Relaxed structures: P21/c MoO2(010) on P-3m1 AgScSe2(10-12)

4 cells of MoO2(010) on 3 of AgScSe2(10-12), with [201] along [10-1-1]; the film is strained by +3.4% and −1.6% in the plane and −1.6% along its normal. The learned potential PET-MAD placed the film on the substrate, for up to three pairs of terminations. DFT then relaxed up to 6 Å on each side of the interface, with the rest of the substrate held and the rest of the film rigid, and the same atoms of each slab alone.

The interface (30 Ag, 40 Mo, 80 O, 30 Sc and 60 Se atoms), relaxed in r2SCAN+rVV10:
240
Lattice="0 9.4193 0 -11.6552 0 0 0 0 50.4" pbc="T T F"
Se -9.713 3.783 7.515
Se -5.828 3.783 7.515
Se -1.943 3.783 7.515
Se -9.712 0.106 7.871
Se -5.827 0.106 7.871
Se -1.942 0.106 7.871
Sc -7.772 1.993 7.976
Sc -3.887 1.993 7.976
Sc -0.002 1.993 7.976
Ag -9.718 6.944 8.202
Ag -5.833 6.944 8.202
Ag -1.948 6.944 8.202
Se -7.772 6.162 9.896
Se -3.887 6.162 9.896
Se -0.002 6.162 9.896
Ag -7.777 9.019 10.013
Ag -3.891 9.019 10.013
Ag -0.006 9.019 10.013
Sc -9.714 4.293 10.129
Sc -5.83 4.293 10.129
Sc -1.944 4.293 10.129
Se -11.654 2.423 10.539
Se -7.769 2.423 10.539
Se -3.884 2.423 10.539
Se -9.713 8.6 12.218
Se -5.828 8.6 12.218
Se -1.942 8.6 12.218
Ag -9.713 2.013 12.532
Ag -5.828 2.013 12.532
Ag -1.942 2.013 12.532
Sc -7.77 6.723 12.532
Sc -3.885 6.723 12.532
Sc 0 6.723 12.532
Se -9.713 4.845 12.845
Se -5.828 4.845 12.845
Se -1.942 4.845 12.845
Se -7.77 1.584 14.572
Se -3.885 1.584 14.572
Se 0 1.584 14.572
Ag -7.77 4.417 14.886
Ag -3.885 4.417 14.886
Ag 0 4.417 14.886
Sc -9.713 9.126 14.886
Sc -5.828 9.126 14.886
Sc -1.942 9.126 14.886
Se -7.77 7.249 15.2
Se -3.885 7.249 15.2
Se 0 7.249 15.2
Se -9.713 3.988 16.927
Se -5.828 3.988 16.927
Se -1.942 3.988 16.927
Sc -7.77 2.111 17.24
Sc -3.885 2.111 17.24
Sc 0 2.111 17.24
Ag -9.713 6.82 17.24
Ag -5.828 6.82 17.24
Ag -1.942 6.82 17.24
Se -9.713 0.233 17.554
Se -5.828 0.233 17.554
Se -1.942 0.233 17.554
Se -7.77 6.391 19.281
Se -3.885 6.391 19.281
Se 0 6.391 19.281
Sc -9.713 4.514 19.595
Sc -5.828 4.514 19.595
Sc -1.942 4.514 19.595
Ag -7.77 9.224 19.595
Ag -3.885 9.224 19.595
Ag 0 9.224 19.595
Se -7.77 2.637 19.908
Se -3.885 2.637 19.908
Se 0 2.637 19.908
Se -9.713 8.795 21.635
Se -5.828 8.795 21.635
Se -1.942 8.795 21.635
Ag -9.713 2.208 21.949
Ag -5.828 2.208 21.949
Ag -1.942 2.208 21.949
Sc -7.77 6.918 21.949
Sc -3.885 6.918 21.949
Sc 0 6.918 21.949
Se -9.713 5.041 22.263
Se -5.828 5.041 22.263
Se -1.942 5.041 22.263
Se -7.77 1.78 23.989
Se -3.885 1.78 23.989
Se 0 1.78 23.989
Ag -7.77 4.612 24.303
Ag -3.885 4.612 24.303
Ag 0 4.612 24.303
Sc -9.713 9.322 24.303
Sc -5.828 9.322 24.303
Sc -1.942 9.322 24.303
Se -3.861 7.458 24.613
Se -0.028 7.463 24.594
Se -7.759 7.447 24.651
Se -9.693 4.148 26.25
Se -5.798 4.354 26.316
Se -1.922 4.116 26.469
Ag -9.673 6.976 26.534
Sc -11.631 2.28 26.645
Sc -3.935 2.349 26.628
Sc -7.69 2.389 26.586
Ag -2.091 6.926 26.741
Se -5.816 0.441 26.934
Se -9.667 0.49 26.918
Ag -5.561 7.103 26.88
Se -1.971 0.476 27.009
Se -11.504 6.448 28.394
Ag -11.581 9.084 28.556
Sc -9.623 4.718 28.863
Ag -3.885 9.254 28.863
Se -3.799 6.602 28.968
Se -7.553 2.877 29.071
Ag -8.134 0.268 29.198
Sc -1.898 4.65 29.19
Sc -5.962 5.077 29.215
Se -7.927 7.104 29.226
Se -4.256 3.008 29.275
Se -11.471 2.873 29.535
O -1.37 6.042 30.747
O -8.964 4.398 30.77
O -5.57 8.608 30.817
O -0.013 8.676 30.834
O -9.473 1.052 31.028
O -3.481 0.818 31.121
O -2.299 3.723 31.086
O -6.401 5.515 31.108
Mo -3.999 2.658 31.811
Mo -10.021 2.77 31.819
Mo -7.004 7.411 31.758
Mo -10.992 0.533 32.081
Mo -5.092 0.46 32.07
Mo -8.094 5.258 32.148
Mo -1.131 7.527 32.059
Mo -2.257 5.219 32.231
O -7.088 9.217 32.748
O -5.707 2.196 32.802
O -4.063 4.589 32.763
O -9.985 4.502 32.925
O -8.639 6.936 32.852
O -1.209 9.273 32.934
O -11.558 2.18 32.953
O -2.815 6.983 32.961
O -8.595 2.236 33.231
O -11.48 6.917 33.23
O -5.699 6.946 33.244
O -2.801 2.224 33.333
O -6.974 4.503 33.447
O -9.905 9.236 33.401
O -1.103 4.551 33.464
O -4.109 9.266 33.518
Mo -8.129 0.576 34.254
Mo -6.982 2.697 34.341
Mo -5.232 5.295 34.298
Mo -2.327 0.592 34.375
Mo -1.165 2.708 34.415
Mo -11.012 5.29 34.37
Mo -4.131 7.437 34.418
Mo -9.891 7.453 34.411
O -11.103 3.484 35.345
O -5.255 3.459 35.268
O -8.177 8.178 35.292
O -2.382 8.185 35.334
O -6.521 1.078 35.361
O -0.72 1.111 35.441
O -9.433 5.837 35.424
O -3.627 5.808 35.393
O -9.454 1.105 35.659
O -3.624 1.1 35.718
O -6.53 5.815 35.674
O -0.709 5.816 35.684
O -8.182 3.466 35.769
O -2.373 3.48 35.789
O -11.12 8.186 35.763
O -5.289 8.169 35.807
Mo -9.901 2.73 36.702
Mo -4.073 2.73 36.702
Mo -6.987 7.439 36.702
Mo -1.16 7.439 36.702
Mo -11.046 0.552 36.779
Mo -5.218 0.552 36.779
Mo -8.132 5.262 36.779
Mo -2.304 5.262 36.779
O -11.459 2.162 37.841
O -5.632 2.162 37.841
O -9.818 4.501 37.76
O -3.99 4.501 37.76
O -8.546 6.871 37.841
O -2.718 6.871 37.841
O -6.904 9.211 37.76
O -1.077 9.211 37.76
O -8.563 2.167 38.07
O -2.735 2.167 38.07
O -11.477 6.877 38.07
O -5.649 6.877 38.07
O -6.906 4.514 38.168
O -1.078 4.514 38.168
O -9.82 9.224 38.168
O -3.992 9.224 38.168
Mo -8.135 0.551 39.076
Mo -2.307 0.551 39.076
Mo -6.966 2.712 39.137
Mo -1.138 2.712 39.137
Mo -11.048 5.26 39.076
Mo -5.221 5.26 39.076
Mo -9.879 7.422 39.137
Mo -4.052 7.422 39.137
O -11.123 3.484 40.193
O -5.295 3.484 40.193
O -8.209 8.194 40.193
O -2.381 8.194 40.193
O -6.567 1.123 40.264
O -0.74 1.123 40.264
O -9.481 5.832 40.264
O -3.654 5.832 40.264
O -9.438 1.097 40.561
O -3.611 1.097 40.561
O -8.127 3.435 40.621
O -2.299 3.435 40.621
O -6.524 5.807 40.561
O -0.697 5.807 40.561
O -11.04 8.145 40.621
O -5.213 8.145 40.621
Mo -9.885 2.812 41.422
Mo -4.058 2.812 41.422
Mo -6.972 7.522 41.422
Mo -1.144 7.522 41.422
Mo -11.132 0.556 41.51
Mo -5.304 0.556 41.51
Mo -8.218 5.265 41.51
Mo -2.39 5.265 41.51
O -9.439 4.252 42.613
O -3.611 4.252 42.613
O -6.525 8.962 42.613
O -0.698 8.962 42.613
O -10.536 1.742 42.866
O -4.709 1.742 42.866
O -7.622 6.452 42.866
O -1.795 6.452 42.866

The strained slab of P21/c MoO2(010) alone (40 Mo and 80 O atoms), relaxed in r2SCAN+rVV10:
120
Lattice="0 9.4193 0 -11.6552 0 0 0 0 25.6" pbc="T T F"
O -10.195 1.51 6.778
O -4.367 1.51 6.778
O -8.653 3.874 6.805
O -2.824 3.874 6.805
O -7.281 6.22 6.778
O -1.454 6.22 6.778
O -11.565 8.583 6.806
O -5.738 8.584 6.805
Mo -11.072 0.488 8.131
Mo -5.244 0.488 8.131
Mo -9.734 2.879 8.066
Mo -3.906 2.879 8.066
Mo -8.159 5.198 8.131
Mo -2.331 5.198 8.131
Mo -6.82 7.589 8.066
Mo -0.992 7.589 8.066
O -7.06 0 8.793
O -1.232 0 8.793
O -9.974 4.71 8.793
O -4.146 4.71 8.793
O -11.504 2.263 8.852
O -5.676 2.263 8.852
O -8.59 6.973 8.852
O -2.763 6.973 8.852
O -8.54 2.269 9.322
O -2.713 2.269 9.322
O -11.455 6.979 9.322
O -5.627 6.979 9.322
O -6.912 4.549 9.38
O -1.085 4.549 9.38
O -9.826 9.259 9.38
O -3.998 9.259 9.38
Mo -8.102 0.634 10.409
Mo -2.274 0.634 10.409
Mo -11.015 5.343 10.409
Mo -5.188 5.343 10.409
Mo -6.917 2.761 10.453
Mo -1.089 2.762 10.453
Mo -9.831 7.471 10.453
Mo -4.003 7.471 10.453
O -11.028 3.502 11.331
O -5.2 3.502 11.331
O -8.114 8.212 11.331
O -2.287 8.212 11.331
O -6.467 1.136 11.446
O -0.639 1.136 11.446
O -9.381 5.845 11.446
O -3.553 5.845 11.446
O -9.393 1.14 11.729
O -3.566 1.14 11.729
O -6.48 5.849 11.729
O -0.652 5.849 11.729
O -8.128 3.513 11.807
O -2.3 3.513 11.807
O -11.042 8.222 11.807
O -5.214 8.222 11.807
Mo -10.982 0.592 12.834
Mo -5.154 0.592 12.834
Mo -9.837 2.769 12.757
Mo -4.009 2.769 12.757
Mo -8.068 5.302 12.834
Mo -2.24 5.302 12.834
Mo -6.923 7.479 12.757
Mo -1.095 7.479 12.757
O -9.754 4.541 13.815
O -3.926 4.541 13.815
O -6.84 9.25 13.815
O -1.012 9.25 13.815
O -11.395 2.201 13.896
O -5.567 2.201 13.896
O -8.481 6.911 13.896
O -2.654 6.911 13.896
O -8.499 2.207 14.125
O -2.671 2.207 14.125
O -11.412 6.916 14.125
O -5.585 6.916 14.125
O -6.842 4.554 14.223
O -1.014 4.554 14.223
O -9.755 9.264 14.223
O -3.928 9.264 14.223
Mo -8.07 0.59 15.131
Mo -2.243 0.59 15.131
Mo -10.984 5.3 15.131
Mo -5.157 5.3 15.131
Mo -6.901 2.752 15.192
Mo -1.074 2.752 15.192
Mo -9.815 7.462 15.192
Mo -3.988 7.462 15.192
O -11.058 3.523 16.248
O -5.231 3.523 16.248
O -8.145 8.233 16.248
O -2.317 8.233 16.248
O -6.503 1.162 16.319
O -0.675 1.162 16.319
O -9.417 5.872 16.319
O -3.589 5.872 16.319
O -9.374 1.137 16.616
O -3.546 1.137 16.616
O -6.46 5.846 16.616
O -0.632 5.846 16.616
O -8.062 3.474 16.676
O -2.235 3.474 16.676
O -10.976 8.184 16.676
O -5.149 8.184 16.676
Mo -9.821 2.851 17.477
Mo -3.994 2.851 17.477
Mo -6.907 7.561 17.477
Mo -1.08 7.561 17.477
Mo -11.067 0.595 17.564
Mo -5.24 0.595 17.564
Mo -8.154 5.305 17.564
Mo -2.326 5.305 17.564
O -9.375 4.292 18.668
O -3.547 4.292 18.668
O -6.461 9.002 18.668
O -0.633 9.002 18.668
O -10.472 1.782 18.921
O -4.644 1.782 18.921
O -7.558 6.491 18.921
O -1.731 6.491 18.921
